Relaxed point defects in BiLa3S6 (P21/m)

Each is one defect in a periodic cell, named by the atoms that it adds and removes. Nearby atoms may have rearranged, and its site needn't be the most stable one. Unless it was free, the lattice is the bulk crystal's, which may come from another functional.

One S vacancy (Bi8La24S47, charge +2), relaxed in r2SCAN:
79
Lattice="7.6629 -8.2231 0.0517 7.6629 8.2231 0.0517 0.0246 0 15.8059" pbc="T T T"
La 5.615 -5.133 0.766
La 5.612 -1.027 0.777
La 13.277 -1.031 0.816
La 5.611 3.086 0.776
S 8.632 -5.139 1.106
S 0.967 -1.03 1.056
S 8.613 -1.009 1.121
S 8.616 3.068 1.12
S 3.883 -3.08 1.788
S 11.547 -3.085 1.841
S 3.875 1.029 1.79
S 11.556 1.03 1.834
La 1.114 1.029 3.211
La 8.769 -3.07 3.265
La 8.784 1.03 3.288
La 8.77 5.133 3.269
S 6.544 -5.128 3.555
S 6.531 -1.019 3.582
S 14.206 -1.036 3.606
S 6.535 3.08 3.579
S 2.678 -1.041 4.544
S 10.338 -5.118 4.594
S 10.379 -1.034 4.56
S 10.379 3.093 4.559
La 4.919 -3.077 4.806
La 4.927 1.033 4.846
La 12.596 1.027 4.831
La 4.921 5.132 4.807
S 7.751 -7.195 6.287
S 7.787 -3.064 6.282
S 7.883 1.028 6.297
S 7.789 5.121 6.281
S 4.855 -5.122 6.925
S 4.814 -0.956 7.03
S 12.518 -1.045 6.977
S 4.813 3.017 7.032
Bi 1.598 -1.137 7.11
Bi 9.259 -5.03 7.163
Bi 9.573 -1.012 7.276
Bi 9.574 3.067 7.273
Bi 6.295 1.03 8.586
Bi 5.878 -3.041 8.666
Bi 13.692 1.028 8.75
Bi 5.875 5.099 8.667
S 10.553 -3.074 9.007
S 10.545 1.027 8.981
S 10.553 5.132 9.006
S 7.653 -5.166 9.611
S 7.653 7.222 9.611
S 7.651 -1.074 9.654
S 7.652 3.132 9.656
La 10.422 -1.005 11.135
S 4.798 1.024 11.056
La 10.424 3.061 11.133
La 10.406 -5.024 11.224
La 2.737 -1.142 11.169
S 5.004 -3.103 11.345
S 5.006 5.159 11.345
S 12.676 1.025 11.388
S 1.166 1.029 12.243
S 8.778 -3.04 12.381
S 8.773 1.028 12.353
S 8.78 5.092 12.38
La 6.566 -5.147 12.644
La 6.533 -1.002 12.587
La 6.532 3.055 12.584
La 14.235 -1.022 12.695
S 3.749 -1.042 14.011
S 3.746 3.096 14.015
S 11.448 -1.02 14.117
S 11.443 3.075 14.121
S 6.684 -3.06 14.779
S 6.64 1.03 14.752
S 14.386 1.028 14.828
S 6.683 5.118 14.778
La 2.043 1.024 15.077
La 9.702 1.024 15.137
La 9.7 -3.064 15.158
La 9.7 5.124 15.157

One La vacancy (Bi8La23S48, charge -3), relaxed in r2SCAN:
79
Lattice="7.6629 -8.2231 0.0517 7.6629 8.2231 0.0517 0.0246 0 15.8059" pbc="T T T"
La 5.67 -5.126 0.791
La 5.636 -1.018 0.754
La 13.33 -1.037 0.844
La 5.635 3.073 0.757
S 8.599 -5.016 1.039
S 8.596 7.066 1.041
S 8.642 -1.012 1.125
S 8.645 3.068 1.123
S 3.883 -3.065 1.729
S 3.983 1.026 1.721
S 11.548 -3.102 1.78
S 11.588 1.031 1.847
La 8.746 -3.181 3.264
La 8.747 1.028 3.321
La 8.744 5.243 3.271
S 6.458 -4.998 3.542
S 14.12 -1.166 3.595
S 6.515 -1.009 3.56
S 6.519 3.067 3.559
S 2.668 -1.077 4.542
S 10.327 -5.083 4.595
S 10.328 -1.027 4.559
S 10.326 3.084 4.557
La 4.754 1.031 4.67
La 4.867 -3.061 4.801
La 12.726 1.029 4.752
La 4.87 5.114 4.8
S 7.761 -3.075 6.341
S 7.784 1.027 6.318
S 7.761 5.133 6.344
S 7.739 -7.195 6.414
S 4.846 -5.161 6.9
S 4.856 -0.975 6.92
S 12.511 -1.007 6.95
S 4.855 3.031 6.921
Bi 1.777 -1.034 7.132
Bi 9.433 -5.131 7.183
Bi 9.432 -1.018 7.256
Bi 9.428 3.073 7.253
Bi 5.984 -3.092 8.636
Bi 5.94 1.031 8.586
Bi 13.734 1.029 8.634
Bi 5.982 5.147 8.636
S 10.541 -3.079 8.987
S 2.855 1.026 8.969
S 10.494 1.026 9.01
S 10.541 5.137 8.987
S 7.584 -1.04 9.623
S 7.588 3.096 9.621
S 7.577 -5.128 9.682
S 7.575 7.182 9.678
La 10.428 -5.148 11.116
La 2.759 -1.019 11.067
La 10.439 -1.021 11.093
La 10.441 3.078 11.093
S 5.001 -3.082 11.345
S 5.007 1.022 11.342
S 5.003 5.139 11.345
S 12.661 1.026 11.421
S 8.821 -3.076 12.339
S 8.819 5.128 12.34
S 1.16 1.031 12.365
S 8.83 1.028 12.357
La 6.573 -5.151 12.632
La 6.575 -1.026 12.606
La 6.571 3.078 12.602
La 14.242 -1.018 12.679
S 3.763 -0.996 14.078
S 11.465 -1.016 14.116
S 3.76 3.05 14.082
S 11.457 3.066 14.117
S 6.686 -3.05 14.74
S 6.684 5.104 14.739
S 6.736 1.03 14.759
S 14.363 1.027 14.864
La 9.714 -3.079 15.132
La 9.715 5.135 15.13
La 9.729 1.022 15.159
La 2 1.021 15.288

One Bi vacancy (Bi7La24S48, charge -3), relaxed in r2SCAN:
79
Lattice="7.6629 -8.2231 0.0517 7.6629 8.2231 0.0517 0.0246 0 15.8059" pbc="T T T"
La 5.628 -5.139 0.738
La 5.617 -1.024 0.747
La 13.291 -1.03 0.79
La 5.617 3.081 0.751
S 8.625 -5.137 1.116
S 8.627 -1.034 1.123
S 8.628 3.087 1.123
S 8.623 7.188 1.117
S 3.883 1.027 1.736
S 3.896 -3.09 1.76
S 11.558 -3.077 1.806
S 11.557 1.026 1.792
La 8.765 -3.076 3.321
La 1.117 1.027 3.262
La 8.767 1.027 3.329
La 8.76 5.134 3.321
S 6.531 -5.147 3.533
S 6.508 -1.024 3.549
S 6.508 3.077 3.55
S 14.192 -1.016 3.586
S 10.343 -5.155 4.545
S 2.682 -1.012 4.492
S 10.346 -1.042 4.549
S 10.342 3.101 4.55
La 4.888 -3.102 4.829
La 4.891 5.155 4.824
La 12.574 1.031 4.901
La 4.989 1.028 5.036
S 7.789 1.025 6.17
S 7.792 -7.196 6.305
S 7.76 -3.075 6.298
S 7.758 5.129 6.301
S 4.857 -5.17 6.911
S 4.8 -1.147 6.898
S 4.798 3.204 6.896
S 12.521 -0.999 6.959
Bi 9.473 -5.128 7.309
Bi 1.821 -1.042 7.258
Bi 9.234 -0.973 7.347
Bi 9.228 3.022 7.342
Bi 6.024 -2.98 8.642
Bi 13.691 1.026 8.632
Bi 6.024 5.032 8.644
S 2.821 1.025 8.891
S 2.88 -3.054 8.956
S 10.541 -3.112 9.007
S 10.5 1.024 8.998
S 7.608 -5.142 9.628
S 7.642 -1.048 9.61
S 7.643 3.098 9.608
S 7.607 7.193 9.628
La 2.806 -0.981 11.009
La 10.471 -5.188 11.06
La 10.396 -1.059 11.06
La 10.396 3.11 11.057
S 5.009 -3.074 11.353
S 4.956 1.025 11.416
S 12.663 1.025 11.38
S 5.008 5.123 11.354
S 1.161 1.025 12.324
S 8.844 -3.13 12.376
S 8.827 1.026 12.36
S 8.846 5.177 12.377
La 6.562 3.038 12.549
La 6.588 -5.141 12.567
La 6.564 -0.987 12.55
La 14.254 -1.033 12.614
S 3.791 -1.048 14.13
S 11.443 -1.03 14.13
S 3.789 3.096 14.131
S 11.439 3.082 14.132
S 6.708 -3.08 14.769
S 6.731 1.03 14.792
S 14.377 1.026 14.826
S 6.706 5.133 14.767
La 2.074 1.023 15.111
La 9.709 -3.083 15.152
La 9.718 1.024 15.153
La 9.709 5.135 15.153

One Bi vacancy (Bi7La24S48, charge -2, atomic moments summing to 0.7 μB), relaxed in r2SCAN:
79
Lattice="7.6629 -8.2231 0.0517 7.6629 8.2231 0.0517 0.0246 0 15.8059" pbc="T T T"
La 5.63 -5.135 0.746
La 5.622 -1.023 0.756
La 13.293 -1.032 0.798
La 5.621 3.079 0.758
S 8.632 -5.136 1.114
S 0.969 -1.036 1.062
S 8.627 -1.031 1.117
S 8.627 3.083 1.119
S 3.885 1.027 1.747
S 3.896 -3.086 1.763
S 11.558 -3.082 1.812
S 11.562 1.027 1.799
La 1.125 1.029 3.249
La 8.77 -3.074 3.304
La 8.778 1.028 3.325
La 8.77 5.132 3.305
S 6.542 -5.151 3.54
S 6.516 -1.026 3.559
S 14.204 -1.015 3.592
S 6.518 3.083 3.56
S 2.694 -1.014 4.498
S 10.356 -5.15 4.55
S 10.347 -1.047 4.555
S 10.347 3.103 4.555
La 4.894 -3.106 4.818
La 4.896 5.161 4.82
La 12.571 1.028 4.882
La 4.997 1.03 5.019
S 7.786 1.026 6.175
S 7.811 -7.196 6.318
S 7.759 -3.073 6.302
S 7.761 5.128 6.305
S 4.866 -5.172 6.911
S 4.799 -1.146 6.914
S 4.799 3.205 6.915
S 12.528 -0.994 6.962
Bi 1.799 -1.092 7.225
Bi 9.45 -5.08 7.275
Bi 9.244 -0.959 7.344
Bi 9.24 3.01 7.346
Bi 6.011 -2.989 8.647
Bi 13.69 1.025 8.621
Bi 6.015 5.043 8.646
S 2.8 1.022 8.944
S 2.874 -3.069 8.96
S 10.533 -3.098 9.01
S 10.499 1.025 8.993
S 7.635 -5.153 9.609
S 7.642 -1.061 9.615
S 7.64 3.112 9.612
S 7.636 7.204 9.612
La 10.454 -5.156 11.103
La 2.791 -1.016 11.053
La 10.4 -1.047 11.074
La 10.397 3.099 11.073
S 5.01 5.134 11.349
S 5.01 -3.088 11.351
S 4.929 1.025 11.354
S 12.664 1.026 11.375
S 1.147 1.023 12.324
S 8.823 -3.111 12.375
S 8.812 1.023 12.354
S 8.822 5.161 12.374
La 6.567 -1.005 12.546
La 6.569 3.053 12.547
La 6.58 -5.15 12.586
La 14.239 -1.025 12.636
S 3.795 -1.033 14.103
S 11.442 -1.031 14.13
S 3.796 3.083 14.1
S 11.444 3.082 14.129
S 6.702 -3.074 14.769
S 6.714 1.029 14.771
S 14.371 1.026 14.837
S 6.702 5.128 14.769
La 9.711 -3.087 15.148
La 2.067 1.025 15.108
La 9.717 1.025 15.147
La 9.712 5.136 15.148

One interstitial S atom (Bi8La24S49, charge -2), loosely relaxed in r2SCAN:
81
Lattice="7.6629 -8.2231 0.0517 7.6629 8.2231 0.0517 0.0246 0 15.8059" pbc="T T T"
La 5.592 -5.157 0.772
La 5.593 -1.01 0.772
La 13.243 -1.025 0.836
La 5.58 3.083 0.784
S 1.026 -0.967 1.024
S 8.55 -5.167 1.088
S 8.549 -1.001 1.089
S 8.687 3.02 1.08
S 11.212 -3.082 1.723
S 3.906 -3.084 1.784
S 3.85 1.01 1.762
S 11.515 1.044 1.819
S 6.47 5.14 2.261
La 1.108 1.07 3.215
La 8.744 -3.08 3.264
La 8.768 0.988 3.266
La 8.912 5.143 3.291
S 6.521 -5.079 3.577
S 6.518 -1.088 3.578
S 14.235 -0.573 3.704
S 6.569 2.629 3.653
S 10.36 -5.103 4.589
S 10.362 -1.059 4.589
S 2.685 -0.994 4.568
S 10.347 3.052 4.617
La 5.043 5.134 4.613
La 4.923 -3.086 4.847
La 4.878 0.955 4.886
La 12.543 1.098 4.935
S 7.756 5.139 6.269
S 7.793 -7.137 6.405
S 7.779 -3.084 6.363
S 7.792 0.965 6.404
S 4.864 3.102 6.915
S 4.85 -5.088 6.986
S 4.851 -1.084 6.989
S 12.526 -1.05 6.966
Bi 9.456 -5.127 7.272
Bi 1.706 -1.026 7.262
Bi 9.456 -1.043 7.268
Bi 9.368 3.079 7.311
Bi 5.886 5.139 8.587
Bi 6.016 -3.087 8.653
Bi 6.025 1.026 8.65
Bi 13.686 1.027 8.7
S 2.863 1.016 8.947
S 10.549 -3.088 9.033
S 10.526 1.037 8.998
S 10.486 5.137 9.022
S 7.584 3.091 9.615
S 7.582 7.184 9.616
S 7.613 -5.152 9.66
S 7.613 -1.021 9.66
La 10.428 -5.15 11.129
La 2.772 -1.03 11.065
La 10.429 -1.02 11.126
La 10.432 3.083 11.115
S 4.998 -3.088 11.349
S 5.007 1.025 11.345
S 5.009 5.136 11.326
S 12.669 1.025 11.398
S 8.783 -3.085 12.334
S 1.138 1.011 12.297
S 8.819 5.138 12.346
S 8.803 1.036 12.351
La 6.562 -5.143 12.625
La 6.561 -1.029 12.626
La 6.566 3.091 12.627
La 14.227 -1.041 12.679
S 3.75 3.096 14.034
S 3.764 -1.044 14.061
S 11.413 -1.043 14.087
S 11.431 3.094 14.111
S 6.672 5.137 14.705
S 6.665 -3.084 14.788
S 6.679 1.021 14.764
S 14.341 1.034 14.815
La 9.658 -3.086 15.143
La 2.039 1.027 15.085
La 9.704 1.025 15.14
La 9.661 5.134 15.158

One interstitial S atom (Bi8La24S49, charge -1, atomic moments summing to 0.7 μB), loosely relaxed in r2SCAN:
81
Lattice="7.6629 -8.2231 0.0517 7.6629 8.2231 0.0517 0.0246 0 15.8059" pbc="T T T"
La 5.604 -5.17 0.761
La 5.603 -0.995 0.763
La 13.224 -1.049 0.8
La 5.566 3.113 0.758
S 1.011 -0.997 1.038
S 8.559 -5.169 1.082
S 8.558 -0.999 1.084
S 8.67 3.054 1.093
S 11.236 -3.082 1.675
S 3.941 -3.085 1.783
S 3.856 1.033 1.754
S 11.519 1.025 1.81
S 6.469 5.156 2.519
La 1.129 1.066 3.207
La 8.757 -3.084 3.253
La 8.786 0.992 3.262
La 9.015 5.141 3.331
S 6.534 -5.106 3.569
S 6.534 -1.065 3.57
S 14.225 -0.672 3.638
S 6.556 2.722 3.586
S 10.361 -5.109 4.586
S 10.363 -1.057 4.584
S 2.717 -0.968 4.572
S 10.38 3.025 4.622
La 4.976 5.132 4.799
La 4.965 -3.086 4.856
La 4.897 0.966 4.87
La 12.559 1.085 4.919
S 7.771 -3.085 6.347
S 7.764 5.138 6.269
S 7.771 -7.17 6.356
S 7.774 0.997 6.359
S 4.847 3.086 6.937
S 4.854 -5.102 6.98
S 4.855 -1.071 6.982
S 12.51 -1.038 6.987
Bi 9.423 -5.14 7.265
Bi 1.701 -1.027 7.268
Bi 9.426 -1.032 7.26
Bi 9.364 3.08 7.318
Bi 5.903 5.137 8.628
Bi 5.993 -3.085 8.657
Bi 6.01 1.013 8.659
Bi 13.67 1.039 8.709
S 2.851 1.012 8.943
S 10.532 -3.09 9.007
S 10.514 1.039 8.995
S 10.492 5.137 9.016
S 7.605 -5.152 9.643
S 7.608 -1.022 9.643
S 7.586 3.087 9.614
S 7.584 7.186 9.612
La 10.418 -5.148 11.115
La 2.766 -1.032 11.066
La 10.418 -1.024 11.112
La 10.427 3.085 11.118
S 4.995 -3.087 11.349
S 5.001 1.026 11.339
S 5 5.137 11.328
S 12.663 1.023 11.391
S 8.771 -3.087 12.317
S 1.135 1.016 12.298
S 8.799 1.032 12.352
S 8.809 5.138 12.354
La 6.556 -5.145 12.626
La 6.56 -1.027 12.624
La 6.566 3.086 12.622
La 14.229 -1.036 12.671
S 3.753 3.09 14.031
S 3.774 -1.039 14.058
S 11.414 -1.036 14.083
S 11.435 3.091 14.111
S 6.676 5.14 14.738
S 6.663 -3.083 14.785
S 6.677 1.049 14.772
S 14.341 1.008 14.821
La 9.652 -3.085 15.116
La 2.039 1.018 15.082
La 9.701 1.036 15.137
La 9.679 5.137 15.153

One interstitial La atom (Bi8La25S48, charge +3), loosely relaxed in r2SCAN:
81
Lattice="7.6629 -8.2231 0.0517 7.6629 8.2231 0.0517 0.0246 0 15.8059" pbc="T T T"
La 5.585 -5.159 0.696
La 5.588 3.095 0.696
La 5.612 -1.024 0.751
La 13.279 -1.023 0.788
S 0.979 -1.028 1.025
S 8.627 -5.158 1.066
S 8.581 -1.029 1.116
S 8.629 3.102 1.067
S 3.889 -3.079 1.759
S 11.5 -3.06 1.797
S 3.884 1.024 1.76
S 11.493 1.004 1.802
La 8.727 -3.145 3.205
La 1.08 1.002 3.157
La 8.724 1.09 3.207
La 8.747 5.168 3.21
S 6.476 -5.242 3.413
S 6.477 3.188 3.414
S 14.19 -1.029 3.569
S 6.549 -1.028 3.651
S 10.323 -5.169 4.507
S 2.665 -1.025 4.486
S 10.324 3.113 4.507
S 10.198 -1.025 4.637
La 4.849 5.13 4.62
La 4.852 -3.184 4.695
La 12.516 1.035 4.673
La 4.855 1.126 4.696
S 7.594 -3.635 5.994
S 7.595 1.576 5.998
S 7.83 -7.213 6.325
S 7.828 5.156 6.324
La 7.583 -1.03 6.539
S 12.889 -1.029 6.842
S 4.837 -1.028 6.865
S 12.412 2.951 6.917
S 4.749 3.215 6.863
Bi 1.697 -1.029 7.099
Bi 9.532 -5.207 7.194
Bi 9.53 3.15 7.195
Bi 10.532 -1.028 7.574
Bi 6.164 5.058 8.737
Bi 5.74 -3.209 8.786
Bi 13.828 1.111 8.788
Bi 5.743 1.152 8.786
S 2.888 1.098 8.962
S 10.55 5.067 9.015
S 10.561 -3.056 9.113
S 10.556 0.999 9.114
S 7.431 -1.03 9.505
S 7.614 -5.097 9.647
S 7.614 3.04 9.648
S 7.693 7.195 9.625
La 2.766 -1.031 11.064
La 10.463 -5.133 11.22
La 10.462 3.075 11.224
La 10.502 -1.029 11.307
S 4.989 -3.104 11.382
S 4.988 1.041 11.382
S 12.74 1.03 11.408
S 5.078 5.131 11.358
S 8.8 -3.069 12.348
S 1.171 1.026 12.292
S 8.799 1.009 12.347
S 8.83 5.137 12.345
La 6.614 -5.157 12.647
La 6.59 -1.03 12.618
La 6.612 3.096 12.647
La 14.292 -1.03 12.689
S 3.785 3.109 14.049
S 3.819 -1.03 14.05
S 11.454 -1.029 14.13
S 11.447 3.059 14.1
S 6.688 -3.077 14.774
S 6.691 1.018 14.772
S 14.379 1.013 14.825
S 6.713 5.153 14.777
La 9.684 -3.081 15.141
La 2.073 1.023 15.064
La 9.685 1.023 15.141
La 9.734 5.14 15.115

One interstitial Bi atom (Bi9La24S48, charge +5), loosely relaxed in r2SCAN:
81
Lattice="7.6629 -8.2231 0.0517 7.6629 8.2231 0.0517 0.0246 0 15.8059" pbc="T T T"
La 5.612 -5.153 0.679
La 5.602 -1.029 0.688
La 5.608 3.09 0.73
La 13.295 -1.033 0.775
S 8.662 -5.161 1.03
S 0.983 -1.041 1.048
S 8.588 -1.013 1.097
S 8.645 3.09 1.1
S 3.889 -3.082 1.756
S 11.524 -3.069 1.799
S 3.919 1.006 1.809
S 11.529 1.018 1.816
La 8.794 -3.141 3.065
La 1.095 1.012 3.146
La 8.78 1.085 3.209
La 8.741 5.135 3.235
S 6.519 -5.182 3.407
S 6.505 3.143 3.482
S 14.203 -1.037 3.565
S 6.607 -1.083 3.67
S 10.275 -5.109 4.546
S 2.655 -1.025 4.522
La 4.735 -3.155 4.57
S 10.272 -1.071 4.561
La 12.556 1.027 4.607
La 4.826 1.133 4.689
S 10.328 3.056 4.688
La 4.856 5.14 4.654
S 7.529 1.354 6.068
S 7.879 -7.237 6.322
Bi 7.419 -1.165 6.323
S 7.676 5.173 6.291
S 7.074 -3.976 6.36
S 5.341 -5.043 6.708
S 4.94 -1.062 6.856
S 12.78 -0.952 6.858
S 4.739 3.166 6.893
Bi 1.594 -1.082 7.112
Bi 9.63 -5.293 7.261
Bi 9.208 3.225 7.391
Bi 10.338 -0.855 7.455
Bi 5.907 5.125 8.73
Bi 5.784 1.107 8.775
S 2.888 1.043 8.922
Bi 13.867 1.052 8.883
S 10.706 1.225 8.94
Bi 5.923 -3.112 8.985
S 10.562 -2.939 9.005
S 10.572 5.022 8.968
S 7.529 -0.983 9.473
S 7.521 3.092 9.601
S 7.637 7.165 9.626
S 7.643 -5.103 9.762
La 2.746 -1.044 11.072
La 10.444 -5.128 11.207
La 10.475 3.102 11.221
La 10.486 -0.989 11.254
S 5.015 5.131 11.348
S 4.981 1.03 11.354
S 12.729 1.016 11.404
S 4.975 -3.062 11.465
S 8.811 -3.036 12.321
S 1.175 1.01 12.294
S 8.799 1.041 12.312
S 8.815 5.137 12.346
La 6.618 -5.158 12.678
La 6.602 -1.003 12.659
La 14.276 -1.041 12.715
La 6.582 3.094 12.669
S 3.783 3.083 14.024
S 3.826 -1.035 14.06
S 11.465 -1.011 14.089
S 11.449 3.072 14.094
S 6.728 -3.075 14.775
S 6.708 1.04 14.775
S 14.391 1.005 14.829
S 6.711 5.132 14.785
La 9.734 -3.069 15.094
La 2.077 1.002 15.067
La 9.712 1.026 15.125
La 9.724 5.141 15.13

One interstitial Bi atom (Bi9La24S48, charge +3), loosely relaxed in r2SCAN:
81
Lattice="7.6629 -8.2231 0.0517 7.6629 8.2231 0.0517 0.0246 0 15.8059" pbc="T T T"
La 5.595 -5.154 0.699
La 5.61 -1.029 0.734
La 5.6 3.104 0.695
La 13.281 -1.028 0.791
S 0.983 -1.028 1.034
S 8.632 -5.154 1.075
S 8.574 -1.028 1.128
S 8.636 3.097 1.075
S 3.907 -3.078 1.781
S 11.51 -3.066 1.802
S 3.909 1.025 1.777
S 11.511 1.012 1.802
La 8.737 -3.144 3.22
La 1.093 1.002 3.171
La 8.733 1.093 3.216
La 8.756 5.169 3.221
S 6.488 -5.24 3.421
S 6.49 3.186 3.418
S 14.203 -1.028 3.572
S 6.572 -1.024 3.673
S 10.318 -5.161 4.525
S 2.681 -1.026 4.537
S 10.321 3.108 4.525
S 10.275 -1.02 4.582
La 4.865 5.137 4.63
La 4.865 -3.202 4.717
La 12.53 1.027 4.687
La 4.86 1.149 4.715
S 7.541 -3.613 6.019
S 7.528 1.571 6.02
S 7.795 -7.2 6.326
S 7.797 5.138 6.327
Bi 7.501 -1.02 6.451
S 4.956 -1.026 6.869
S 12.824 -1.035 6.858
S 12.399 2.945 6.93
S 4.73 3.226 6.877
Bi 1.585 -1.031 7.128
Bi 9.548 -5.206 7.228
Bi 9.551 3.147 7.221
Bi 10.391 -1.039 7.504
Bi 6.106 5.065 8.723
Bi 5.811 -3.209 8.791
Bi 13.764 1.098 8.774
Bi 5.81 1.155 8.793
S 2.899 1.082 8.932
S 10.563 5.08 8.983
S 10.542 -3.057 9.097
S 10.539 0.984 9.086
S 7.445 -1.028 9.452
S 7.659 7.194 9.613
S 7.599 -5.121 9.664
S 7.602 3.059 9.666
La 2.757 -1.03 11.049
La 10.458 -5.143 11.199
La 10.451 3.082 11.202
La 10.496 -1.032 11.29
S 4.991 -3.094 11.373
S 4.992 1.031 11.375
S 12.714 1.033 11.405
S 5.056 5.13 11.356
S 8.798 -3.07 12.344
S 1.174 1.018 12.3
S 8.798 1.007 12.342
S 8.837 5.147 12.351
La 6.604 -5.16 12.648
La 6.583 -1.032 12.647
La 6.607 3.098 12.649
La 14.278 -1.029 12.687
S 3.774 3.104 14.04
S 3.812 -1.028 14.051
S 11.457 -1.029 14.126
S 11.437 3.06 14.09
S 6.698 -3.081 14.774
S 6.697 1.022 14.775
S 14.379 1.011 14.826
S 6.721 5.157 14.773
La 2.07 1.026 15.08
La 9.696 1.015 15.149
La 9.737 5.137 15.13
La 9.694 -3.075 15.15

One interstitial Bi atom (Bi9La24S48, charge +4, atomic moments summing to 0.7 μB), loosely relaxed in r2SCAN:
81
Lattice="7.6629 -8.2231 0.0517 7.6629 8.2231 0.0517 0.0246 0 15.8059" pbc="T T T"
La 5.609 -5.149 0.717
La 5.612 -1.032 0.746
La 5.608 3.102 0.719
La 13.29 -1.031 0.791
S 0.989 -1.028 1.031
S 8.639 -5.155 1.074
S 8.599 -1.028 1.098
S 8.64 3.096 1.076
S 3.891 -3.082 1.772
S 11.52 -3.071 1.8
S 3.897 1.025 1.769
S 11.527 1.019 1.796
La 8.764 -3.12 3.188
La 1.093 1.007 3.163
La 8.769 1.066 3.193
La 8.746 5.164 3.215
S 6.521 -5.202 3.472
S 6.518 3.143 3.47
S 14.207 -1.024 3.572
S 6.579 -1.023 3.651
S 10.319 -5.152 4.526
S 2.658 -1.029 4.526
S 10.316 3.103 4.528
S 10.306 -1.028 4.566
La 4.877 5.139 4.634
La 4.828 -3.171 4.66
La 12.535 1.026 4.687
La 4.826 1.115 4.666
S 7.543 -3.557 6.002
S 7.541 1.492 6.026
S 7.785 -7.174 6.316
S 7.784 5.116 6.317
Bi 7.407 -1.033 6.475
S 4.901 -1.034 6.857
S 12.797 -1.029 6.872
S 12.421 2.988 6.921
S 4.759 3.181 6.87
Bi 1.534 -1.031 7.107
Bi 9.623 -5.224 7.263
Bi 9.625 3.164 7.265
Bi 10.367 -1.026 7.477
Bi 6.093 5.073 8.737
Bi 5.79 -3.231 8.825
Bi 13.759 1.094 8.79
Bi 5.797 1.174 8.821
S 2.889 1.095 8.943
S 10.551 5.069 8.998
S 10.559 -3.054 9.068
S 10.561 0.999 9.069
S 7.467 -1.03 9.378
S 7.652 7.194 9.616
S 7.594 -5.117 9.667
S 7.594 3.06 9.668
La 2.753 -1.027 11.071
La 10.445 -5.132 11.226
La 10.445 3.072 11.229
La 10.495 -1.027 11.28
S 4.986 -3.086 11.38
S 4.988 1.026 11.378
S 12.714 1.031 11.408
S 5.048 5.13 11.357
S 8.789 -3.056 12.336
S 1.161 1.017 12.293
S 8.785 0.997 12.337
S 8.825 5.146 12.344
La 6.602 -5.158 12.657
La 6.58 -1.029 12.667
La 14.268 -1.032 12.71
La 6.6 3.098 12.659
S 3.793 3.091 14.046
S 3.824 -1.028 14.054
S 11.458 -1.03 14.121
S 11.455 3.074 14.099
S 6.699 -3.079 14.783
S 6.695 1.023 14.787
S 14.377 1.018 14.833
S 6.718 5.147 14.781
La 9.707 -3.091 15.128
La 2.067 1.022 15.068
La 9.706 1.029 15.127
La 9.731 5.143 15.121

S in place of one La atom (Bi8La23S49, charge +1), loosely relaxed in r2SCAN:
80
Lattice="7.6629 -8.2231 0.0517 7.6629 8.2231 0.0517 0.0246 0 15.8059" pbc="T T T"
La 5.628 -5.149 0.778
La 5.594 -1.009 0.782
La 13.291 -1.023 0.826
La 5.594 3.065 0.782
S 8.623 -5.147 1.104
S 0.959 -1.029 1.054
S 8.642 -1.017 1.064
S 8.644 3.068 1.062
S 3.807 1.027 1.581
S 3.882 -3.088 1.773
S 11.542 -3.08 1.824
S 11.544 1.026 1.836
La 8.725 -3.066 3.24
La 1.293 1.028 3.25
La 8.654 1.028 3.229
La 8.725 5.123 3.239
S 6.524 -5.126 3.542
S 6.565 -1.102 3.508
S 6.567 3.156 3.509
S 14.186 -1.045 3.592
S 10.328 -1.007 4.54
S 10.328 3.068 4.543
S 10.289 -5.01 4.631
S 2.63 -1.156 4.577
La 4.908 -3.002 4.675
La 12.565 1.026 4.727
La 4.905 5.051 4.67
S 5.666 1.03 5.789
S 7.636 -7.198 6.199
S 7.745 1.025 6.189
S 7.718 -3.079 6.354
S 7.723 5.132 6.354
S 5.01 -0.631 6.84
S 5.014 2.687 6.84
S 4.796 -5.115 6.891
S 12.461 -1.062 6.937
Bi 9.2 -5.192 7.144
Bi 1.549 -0.973 7.093
Bi 9.658 -1.185 7.23
Bi 9.639 3.241 7.225
Bi 6.081 -3.115 8.718
Bi 13.355 1.027 8.672
Bi 6.087 5.165 8.725
S 10.561 -3.185 8.844
S 2.898 -2.986 8.786
S 2.832 1.023 8.986
S 10.486 1.017 8.955
Bi 6.084 1.023 9.058
S 7.488 -5.154 9.592
S 7.489 7.203 9.597
S 7.626 -1.077 9.759
S 7.633 3.126 9.753
La 2.731 -1.01 11.031
La 10.396 -5.162 11.081
La 10.411 -1.053 11.139
La 10.414 3.102 11.135
S 4.974 -3.091 11.299
S 4.976 5.136 11.302
S 12.607 1.023 11.369
S 4.974 1.024 11.459
S 8.789 -3.123 12.337
S 1.09 1.027 12.254
S 8.806 1.026 12.339
S 8.792 5.167 12.338
La 6.533 -5.148 12.641
La 6.571 -1.068 12.683
La 14.2 -1.027 12.692
La 6.571 3.116 12.685
S 3.773 -1.045 14
S 3.768 3.091 14.008
S 11.432 -1.045 14.068
S 11.43 3.092 14.069
S 6.69 -3.095 14.791
S 6.708 1.026 14.78
S 14.336 1.026 14.825
S 6.696 5.146 14.79
La 9.709 -3.097 15.137
La 2.048 1.015 15.065
La 9.717 1.021 15.126
La 9.716 5.149 15.135
